Relaxed surfaces of LiNb2O5 (Cmcm)

Miller indices refer to the conventional cell with roughly a = 3.9 Å, b = 10.0 Å, c = 10.6 Å. A slab's termination, or an adsorbate's site, needn't be the most stable one. Unless it was free, the lattice is the bulk crystal's, which may come from another functional.

A (135) slab (14 Li, 28 Nb and 70 O atoms), relaxed in r2SCAN:
112
Lattice="7.6412 0 0 -0.5052 16.3323 0 0 0 26.6527" pbc="T T F"
O 5.882 0.572 7.59
O 0.125 5.489 8.072
O 1.239 0.107 8.181
Li 5.883 5.243 8.224
O -0.027 10.718 8.293
O 5.076 6.945 8.535
Nb 3.885 8.376 8.55
Nb 5.14 2.023 8.637
O 2.042 7.659 8.64
O 3.28 1.746 8.716
O 2.81 10.094 8.672
Nb 6.7 16.318 8.836
O 2.802 14.833 8.95
Li 6.37 11.93 9.105
Nb 1.028 9.627 9.161
O 4.579 12.502 9.401
O 5.149 3.807 9.52
Nb 0.817 6.281 9.473
O 5.151 9.362 9.63
O 6.865 1.617 9.669
O -0.173 8.122 9.75
Li 2.554 3.261 9.787
Nb 2.608 0.213 9.866
O 5.69 14.95 9.86
O 2.011 5.024 10.209
Li 3.959 10.872 10.169
Nb 3.876 13.968 10.17
Nb 5.626 7.666 10.531
O 6.76 5.871 10.578
O -0.308 12.808 10.622
O 0.359 15.777 10.572
O 1.182 10.358 10.909
O 2.093 1.82 11.096
O 3.206 15.825 11.187
Nb 5.54 4.461 11.302
O 4.414 6.323 11.429
O 2.636 12.906 11.374
Li 0.003 1.529 11.49
O 1.524 7.136 11.595
Nb 6.778 14.668 11.675
Nb 0.851 12.076 11.835
O 6.696 3.166 11.89
O 3.779 3.893 12.015
Nb 2.607 5.805 12.115
Li 0.551 8.72 12.095
O 4.975 13.848 12.114
O 4.439 10.897 12.176
O 6.019 8.518 12.27
O 6.294 16.232 12.749
Nb 2.567 2.513 12.836
O 0.309 13.828 12.848
Li 4.093 15.899 12.879
O 1.435 4.425 13.028
O -0.334 10.984 13.03
O 6.125 5.19 13.259
Nb 3.824 12.678 13.258
O 3.752 1.235 13.394
Nb 5.548 10.08 13.394
O 0.801 2 13.625
O 2.064 11.773 13.622
Nb 7.31 3.912 13.816
Li 5.279 6.859 13.774
O 1.421 8.93 13.805
O 3.077 6.526 13.904
O 3.353 14.24 14.383
Nb 7.27 0.62 14.537
O 4.397 8.909 14.539
O 4.932 11.861 14.477
O 6.097 2.532 14.638
Li 1.18 14.038 14.558
O 3.181 3.26 14.763
Nb 0.88 10.682 14.818
Nb 2.593 8.09 14.977
O 0.206 15.622 15.057
O 5.463 0.102 15.223
Li 2.232 4.896 15.162
O 6.736 9.852 15.279
Nb 4.337 1.965 15.351
O 6.166 6.932 15.465
O 0.143 4.605 15.556
O 0.548 12.399 15.744
O 2.039 9.95 16.031
O 3.116 0.555 16.075
O 1.372 6.981 16.081
Nb 3.746 15.092 16.122
O 0.224 1.402 16.444
Nb 5.496 8.79 16.482
Li 5.412 11.886 16.484
Nb 7.269 6.213 16.786
O 3.682 7.808 16.793
Li 7.323 3.164 16.866
O 1.903 14.636 16.903
O 3.012 4.808 16.984
O 4.221 13.396 17.023
O 4.728 2.618 17.133
Nb 1.419 0.145 17.18
O 4.793 10.255 17.251
Li 3.001 10.828 17.548
Nb 0.702 13.131 17.492
O 6.569 7.925 17.703
Nb 2.672 6.44 17.817
O 6.597 4.679 17.937
Nb 4.736 4.402 18.015
O 6.561 12.664 17.98
O -0.312 15.099 18.013
Nb 5.487 14.382 18.103
O 4.295 15.812 18.117
Li 3.993 1.182 18.428
O 1.758 12.039 18.36
O 0.997 6.318 18.472
O 2.111 0.936 18.58
O 3.995 5.853 19.062
